Relaxed point defects in MgMnO3 (R-3)

Each is one defect in a periodic cell, named by the atoms that it adds and removes. Nearby atoms may have rearranged, and its site needn't be the most stable one. Unless it was free, the lattice is the bulk crystal's, which may come from another functional.

One interstitial O atom (Mg12Mn12O37), relaxed in r2SCAN with the lattice free:
61
Lattice="-4.9866 -5.7298 -4.5655 2.4447 -1.4166 9.1638 -0.06 5.7109 18.351" pbc="T T T"
O -1.691 -2.887 0.949
O -4.422 -4.207 1.124
Mg -2.598 -4.356 1.939
Mg -0.091 0.107 2.005
O -3.405 -5.579 3.542
O -3.188 -2.967 3.521
O -0.852 -1.264 3.567
Mn -2.486 -1.471 4.461
Mn -2.552 -4.324 4.71
Mn -0.041 0.01 4.744
O -1.544 -5.632 5.649
O -1.864 -2.823 5.639
O 0.952 -1.301 5.673
O -1.675 -0.216 5.663
Mg -0.059 -2.839 6.504
Mg -2.564 -1.449 7.232
O -0.987 -4.097 8.077
O -3.568 -2.965 8.11
O -0.747 -1.498 8.093
O -1.038 1.326 8.112
Mn -0.061 -0.015 9.046
Mn -2.599 -4.279 9.069
Mn -0.123 -2.879 9.258
O -1.744 -3.035 10.227
O 0.563 -1.359 10.215
O -1.569 0.101 10.229
O 0.796 1.239 10.227
O -4.401 -1.376 10.259
Mg -2.567 -1.42 11.079
Mg -0.063 2.886 11.067
Mg -0.098 0.025 11.809
Mg -2.592 -4.25 11.873
O -0.994 -1.594 12.592
O -0.933 1.655 12.645
O -3.18 -0.09 12.679
O 1.71 -0.062 12.707
O -3.463 -2.652 12.816
Mn -2.534 1.422 13.623
Mn -2.392 -1.396 13.822
Mn -0.084 2.876 13.857
O -1.697 0.121 14.704
O -1.528 -2.778 14.787
O 0.906 1.581 14.824
O -1.727 2.691 14.794
O -3.528 -1.209 15.202
Mg -0.001 0.009 15.695
Mg -2.588 1.419 16.393
O -0.763 1.301 17.222
O -1.127 4.127 17.241
O -0.968 -1.264 17.288
O -3.562 -0.026 17.414
Mn -0.195 2.772 18.185
Mn -2.604 -1.418 18.253
Mn -0.11 -0.027 18.455
O -1.725 -0.215 19.43
O 0.526 1.493 19.402
O 0.156 4.024 19.529
Mg -2.603 -1.493 21.04
Mg -0.17 2.779 21.081
O -1.138 1.268 21.86
O 1.7 2.811 21.856
